Relaxed surfaces of CsFe5Zn4S12 (P1)

Miller indices refer to the conventional cell with roughly a = 8.4 Å, b = 8.4 Å, c = 8.4 Å, alpha = 107.5°, beta = 107.5°, gamma = 107.5°. A slab's termination, or an adsorbate's site, needn't be the most stable one. Unless it was free, the lattice is the bulk crystal's, which may come from another functional.

A (010) slab (4 Cs, 20 Fe, 48 S and 16 Zn atoms), relaxed in r2SCAN with the first 32 atoms held:
88
Lattice="9.8741 0 0 -0.2265 13.5284 0 0 0 30.0246" pbc="T T F"
S 2.791 4.105 12.52
S 7.615 10.869 12.52
Fe 8.446 3.088 12.909
Fe 3.395 9.853 12.909
S 2.123 0.533 13.216
S 6.946 7.297 13.216
S 6.342 3.708 13.651
S 1.292 10.473 13.651
Fe 2.08 2.61 14.047
Fe 6.904 9.374 14.047
Cs 0.617 6.733 14.186
Cs 5.441 13.497 14.186
S -0.019 3.122 14.656
Fe 6.286 5.716 14.665
S 4.805 9.886 14.656
Fe 1.235 12.481 14.665
S 4.196 6.166 15.359
S 9.019 12.93 15.359
S 3.459 2.661 15.804
S 8.283 9.425 15.804
Zn 9.167 1.56 16.342
Zn 4.116 8.324 16.342
S 7.76 5.733 16.36
S 2.71 12.497 16.36
S 6.983 1.976 16.806
Fe 3.497 4.655 16.848
S 1.933 8.74 16.806
Fe 8.321 11.419 16.848
Zn 2.807 1.041 17.394
Zn 7.631 7.805 17.394
S 1.414 5.169 17.537
S 6.238 11.933 17.537
S 9.233 6.181 8.488
S 4.183 12.945 8.488
S 7.789 2.746 8.571
S 2.739 9.51 8.571
S 1.359 5.904 9.074
S 6.183 12.668 9.074
S 1.47 1.993 9.558
Fe 7.838 4.599 9.646
S 6.294 8.757 9.558
Fe 2.788 11.364 9.646
Zn 3.519 1.18 9.7
Zn 8.343 7.944 9.7
Zn 7.085 1.236 10.086
Zn 2.035 8.001 10.086
S 5.707 5.203 10.297
S 0.656 11.967 10.297
Zn 1.337 4.04 10.582
Zn 6.16 10.804 10.582
Zn 0.704 0.6 11.223
S 5.081 1.691 11.194
Zn 5.528 7.364 11.223
S 0.031 8.456 11.194
S 9.117 4.627 11.513
S 4.067 11.391 11.513
Fe 4.921 3.802 11.839
Fe -0.129 10.566 11.839
S 8.443 1.02 11.998
S 3.393 7.784 11.998
Zn 7.241 4.019 17.749
Zn 2.19 10.784 17.749
S 0.685 1.526 18.177
S 5.509 8.29 18.177
Zn 6.343 0.709 18.55
S 4.89 4.571 18.642
Zn 1.292 7.473 18.55
S -0.16 11.335 18.642
Fe 0.664 3.578 19.003
Fe 5.488 10.342 19.003
S 4.181 0.928 19.267
S 9.005 7.692 19.267
Fe 2.827 5.245 19.402
Fe 7.651 12.009 19.402
S 8.494 4.153 19.744
S 3.444 10.917 19.744
Fe 4.277 2.99 20.16
Fe 9.101 9.754 20.16
S 7.843 0.422 20.422
S 2.792 7.186 20.422
Fe 7.285 2.522 20.674
Fe 2.235 9.286 20.674
S 2.136 3.652 20.788
S 6.96 10.416 20.788
Cs 6.315 6.653 21.269
Cs 1.264 13.417 21.269
S 5.601 3.146 21.904
S 0.551 9.91 21.904

A (010) slab (4 Cs, 20 Fe, 48 S and 16 Zn atoms), relaxed in r2SCAN with the first 36 atoms held:
88
Lattice="9.8741 0 0 -0.2265 13.5284 0 0 0 30.7189" pbc="T T F"
Fe 4.897 3.665 12.543
Fe -0.153 10.43 12.543
S 8.413 1.013 12.759
S 3.363 7.777 12.759
S 2.791 4.105 13.214
S 7.615 10.869 13.214
Fe 8.446 3.088 13.604
Fe 3.395 9.853 13.604
S 2.123 0.533 13.91
S 6.946 7.297 13.91
S 6.342 3.708 14.345
S 1.292 10.473 14.345
Fe 2.08 2.61 14.741
Fe 6.904 9.374 14.741
Cs 0.617 6.733 14.88
Cs 5.441 13.497 14.88
S -0.019 3.122 15.35
S 4.805 9.886 15.35
Fe 6.286 5.716 15.359
Fe 1.235 12.481 15.359
S 4.196 6.166 16.054
S 9.019 12.93 16.054
S 3.459 2.661 16.498
S 8.283 9.425 16.498
Zn 9.167 1.56 17.036
Zn 4.116 8.324 17.036
S 7.76 5.733 17.055
S 2.71 12.497 17.055
S 6.983 1.976 17.5
Fe 3.497 4.655 17.542
S 1.933 8.74 17.5
Fe 8.321 11.419 17.542
Zn 2.807 1.041 18.088
Zn 7.631 7.805 18.088
S 1.414 5.169 18.231
S 6.238 11.933 18.231
S 3.391 12.959 8.901
S 9.252 6.109 9.137
S 7.676 2.79 9.179
S 2.582 9.438 9.215
S 1.369 5.864 9.769
S 6.885 12.526 9.864
Zn 3.152 1.293 10.165
S 6.263 8.609 10.232
Fe 2.568 11.321 10.23
S 1.148 2.085 10.327
Fe 7.796 4.597 10.344
Zn 8.327 7.829 10.359
Fe 4.864 13.008 10.578
Zn 7.472 1.178 10.691
Zn 2.006 7.963 10.818
S 5.642 5.12 11.033
S 0.544 11.926 11.056
Zn 6.459 10.643 11.211
Zn 1.276 4.117 11.365
S 4.984 1.572 11.553
S -0.021 8.335 11.891
Zn 0.688 0.555 12.022
Zn 5.511 7.297 11.998
S 4.143 11.299 11.952
S 9.033 4.678 12.22
Zn 7.213 4.025 18.427
Zn 2.022 10.805 18.511
S 5.521 8.332 18.829
S 0.69 1.54 18.854
Zn 6.527 0.47 19.246
S 4.879 4.595 19.338
Zn 1.256 7.536 19.27
S -0.172 11.338 19.275
Fe 0.641 3.593 19.688
Fe 5.569 10.39 19.786
S 4.278 0.99 19.903
S 8.981 7.718 19.949
Fe 2.812 5.282 20.09
S 8.457 4.129 20.425
S 3.447 10.957 20.401
Fe 4.201 3.009 20.828
Fe 8.979 9.843 20.844
Fe 7.063 2.495 21.143
S 2.78 7.214 21.101
S 7.795 0.505 21.194
Fe 2.241 9.338 21.332
S 2.099 3.684 21.475
S 6.891 10.284 21.598
Cs 1.151 13.375 21.914
Cs 6.31 6.787 21.997
S 5.537 3.164 22.546
S 0.531 9.927 22.53

A (10-1) slab (4 Cs, 20 Fe, 48 S and 16 Zn atoms), relaxed in r2SCAN with the first 32 atoms held:
88
Lattice="9.8741 0 0 -1.4643 14.3389 0 0 0 29.3435" pbc="T T F"
S 6.996 1.686 12.324
Zn 5.59 3.609 12.26
S 1.327 8.856 12.324
Zn -0.079 10.779 12.26
S 3.441 2.784 12.841
S 7.646 9.954 12.841
Fe 2.032 4.529 12.882
Fe 6.237 11.698 12.882
S -0.05 3.841 13.397
S 4.155 11.01 13.397
Fe 4.821 6.713 13.939
Fe -0.848 13.883 13.939
S 6.295 5.018 13.958
S 0.626 12.188 13.958
S 2.731 6.02 14.389
S 6.936 13.189 14.389
Cs 4.822 0.025 14.954
Cs 9.027 7.194 14.954
S 1.277 0.996 15.516
S 5.482 8.166 15.516
Zn -0.138 2.884 15.568
Zn 4.067 10.053 15.568
S 7.568 2.148 15.994
Zn 6.167 3.988 16.033
S 1.899 9.317 15.994
Zn 0.497 11.158 16.033
Zn 2.652 5.041 16.549
Zn 6.857 12.211 16.549
S 4.062 3.218 16.577
S 8.267 10.388 16.577
S 0.468 4.579 16.966
S 4.673 11.748 16.966
Cs 9.735 0.044 8.403
Cs 4.066 7.213 8.403
S 6.317 0.83 8.637
S 0.648 7.999 8.637
S 2.768 2.102 9.111
S 6.972 9.272 9.111
Zn 5.037 2.53 9.261
Zn -0.632 9.7 9.261
S 9.125 3.206 9.688
S 3.455 10.375 9.688
Zn 1.417 3.723 9.884
Zn 5.622 10.893 9.884
S 5.549 4.553 10.117
S -0.12 11.722 10.117
Zn 7.766 4.865 10.331
Zn 2.097 12.034 10.331
Fe 6.322 0.175 10.748
Fe 0.653 7.345 10.748
S 2.111 5.613 10.877
S 6.316 12.782 10.877
Fe 2.742 1.291 11.298
Fe 6.947 8.461 11.298
S 8.431 6.737 11.399
S 2.762 13.906 11.399
S 0.682 0.562 11.932
Fe 9.12 2.342 11.869
S 4.886 7.731 11.932
Fe 3.451 9.511 11.869
Fe 1.267 0.157 17.631
Fe 5.472 7.327 17.631
S 6.928 5.542 17.682
S 1.259 12.711 17.682
Fe 7.631 1.153 18
Fe 1.961 8.322 18
S 3.4 6.617 18.121
S 7.605 13.786 18.121
S 5.463 0.699 18.427
S -0.206 7.869 18.426
Fe 4.075 2.49 18.709
Fe 9.018 5.815 18.712
Fe 8.28 9.659 18.709
Fe 3.349 12.985 18.712
Zn 0.448 3.314 19.023
Zn 4.652 10.483 19.023
S 2.005 1.651 19.161
S 6.21 8.821 19.161
S 8.222 2.499 19.621
Fe 6.89 4.292 19.646
S 2.553 9.669 19.621
Fe 1.221 11.461 19.646
S 4.855 3.856 20.209
S -0.814 11.026 20.209
S 0.412 5.132 20.547
S 4.617 12.302 20.547
S 8.266 5.549 20.94
S 2.597 12.719 20.941

A (11-1) slab (4 Cs, 20 Fe, 48 S and 16 Zn atoms, net moment 1.6 μB), relaxed in r2SCAN with the first 50 atoms held:
88
Lattice="9.8741 0 0 -0.8454 9.8662 0 0 0 35.7776" pbc="T T F"
Fe 1.235 6.559 12.316
S 1.946 8.696 12.353
S 5.497 7.601 12.842
Zn 8.321 4.17 13.129
S 9.01 6.468 13.105
Zn 1.962 3.049 13.475
S 2.614 5.317 13.56
S 6.138 4.119 13.75
Zn 5.531 1.926 13.893
S -0.143 2.861 14.399
S 3.363 1.683 14.708
Fe 5.44 8.244 14.998
S 6.946 0.517 15.15
Cs -0.229 9.29 15.407
Fe 2.651 5.929 15.726
S 3.35 8.048 15.801
Zn 6.209 4.833 15.903
S 6.914 7.023 16.174
Fe -0.153 3.662 16.488
S 0.569 5.781 16.572
Fe 3.395 2.495 16.797
S 4.06 4.631 16.892
Fe 6.904 1.34 17.231
S 7.615 3.477 17.268
S 1.292 2.382 17.757
S 4.805 1.249 18.021
Zn 3.271 8.817 18.044
Zn 6.785 7.696 18.39
S 8.283 0.098 18.475
S 1.087 8.766 18.665
Zn 0.481 6.573 18.809
S 4.681 7.508 19.314
S 8.187 6.33 19.624
Fe 1.235 3.025 19.913
S 1.896 5.164 20.066
Cs 5.441 4.071 20.322
Fe 8.321 0.71 20.641
S 9.019 2.829 20.716
Zn 1.159 9.48 20.819
S 2.71 1.804 21.089
Fe 4.671 8.309 21.403
S 6.238 0.562 21.488
Fe 8.219 7.142 21.712
S 8.884 9.278 21.808
Fe 1.854 5.987 22.146
S 2.565 8.124 22.184
S 6.116 7.029 22.672
S -0.246 5.896 22.936
Zn 8.94 3.598 22.96
Zn 2.581 2.476 23.305
S 5.236 1.432 8.029
S 7.178 0.814 8.49
S 0.713 9.551 8.732
Zn 2.975 9.672 8.717
Zn 6.203 8.515 9.148
Zn -0.01 7.535 9.4
S 4.087 7.855 9.482
S 7.683 6.937 9.67
S 1.352 5.847 10.142
Cs 4.836 4.513 10.403
Fe 0.518 3.852 10.717
Fe 7.584 1.324 10.793
S 8.229 3.453 10.826
Zn 1.425 0.264 10.989
S 2.14 2.421 11.25
Fe 4.061 8.81 11.583
S 5.551 1.099 11.688
S 9.088 0.004 11.801
Fe 7.586 7.701 11.877
S 3.245 4.707 23.353
Zn 5.872 1.178 23.72
S 6.837 3.366 23.889
S 0.375 2.142 24.279
S 3.819 1.2 24.715
Fe 6.08 7.626 24.892
S 6.496 9.812 25.104
Fe 8.17 1.957 25.193
Cs 0.587 8.51 25.519
Fe 3.483 5.326 25.557
S 4.015 7.395 25.603
S 7.631 6.566 25.995
Zn 6.906 4.466 26.05
Fe 3.254 2.664 26.426
S 1.571 4.779 26.402
Fe 0.536 2.867 26.511
S 4.793 4.186 26.968
S 8.28 2.879 27.206
S 1.835 1.501 27.695

A (1-11) slab (4 Cs, 20 Fe, 48 S and 16 Zn atoms), relaxed in r2SCAN with the first 49 atoms held:
88
Lattice="9.9023 0 0 -0.6231 9.8471 0 0 0 35.6728" pbc="T T F"
S 1.624 2.381 12.444
Fe 3.818 8.834 12.715
S 5.048 1.154 12.75
Fe 7.303 7.738 13.101
S 8.11 9.829 13.12
Zn 0.994 6.469 13.444
S 1.767 8.708 13.587
S 5.231 7.595 13.938
S 8.665 6.442 14.326
Fe 1.619 3.038 14.599
S 2.418 5.127 14.662
Cs 5.908 4.094 15.066
Zn 8.675 0.67 15.344
S 9.472 2.902 15.493
Fe 1.75 9.389 15.728
S 3.018 1.694 15.854
S 6.543 0.768 16.143
Zn 5.214 8.458 16.151
Fe 8.754 7.109 16.467
S -0.325 9.188 16.559
Zn 2.411 5.928 16.824
S 3.092 8.136 17.023
S 6.685 7.021 17.354
Fe 9.502 3.627 17.626
S 0.206 5.794 17.661
Fe 3.085 2.531 18.012
S 3.891 4.622 18.03
Zn 6.678 1.262 18.355
S 7.451 3.501 18.497
S 1.013 2.387 18.849
S 4.447 1.235 19.237
Fe 6.68 7.678 19.51
S 7.479 9.767 19.573
Cs 1.066 8.734 19.977
Zn 3.834 5.31 20.255
S 4.631 7.542 20.404
Fe 7.434 4.182 20.639
S 8.079 6.334 20.765
Zn 0.996 3.251 21.061
S 1.701 5.408 21.053
Fe 4.535 1.902 21.378
S 5.359 3.981 21.47
Zn 8.095 0.721 21.735
S 8.776 2.929 21.934
S 2.467 1.814 22.265
Fe 4.661 8.267 22.537
S 5.891 0.587 22.572
Fe 8.146 7.171 22.922
S 8.953 9.262 22.941
S 3.956 5.112 8.353
S 5.912 4.343 8.619
S 0.331 3.058 8.788
Fe 2.453 3.414 8.822
Zn 5.729 2.113 9.194
S 3.563 1.586 9.499
S 7.33 0.608 9.588
Cs 0.19 9.376 10.135
Fe 5.847 8.506 10.327
Zn 3.123 5.826 10.577
S 3.689 8.12 10.579
Zn 0.22 3.791 10.936
Fe 6.511 4.829 10.871
S 7.328 6.916 10.939
S 0.936 5.965 11.191
Fe 3.666 2.449 11.6
Zn 7.283 1.276 11.876
S 7.971 3.495 11.881
S 4.543 4.516 11.867
Zn 1.874 6.057 23.189
S 2.63 8.194 23.469
S 6.111 7.113 23.778
S -0.325 5.866 24.222
Fe 2.479 2.367 24.438
S 3.067 4.608 24.7
Cs 6.659 3.472 24.987
S 0.429 2.268 25.24
Zn 8.686 9.835 25.197
Fe 0.89 4.346 25.476
S 3.814 1.176 25.621
Fe 2.547 8.952 25.64
S 7.351 0.332 26.121
Zn 6.18 8.032 26.136
Fe -0.416 6.663 26.421
S 0.453 8.714 26.419
Zn 2.835 5.984 26.645
S 3.973 7.809 26.999
S 7.459 6.386 27.078
S 0.9 5.186 27.551
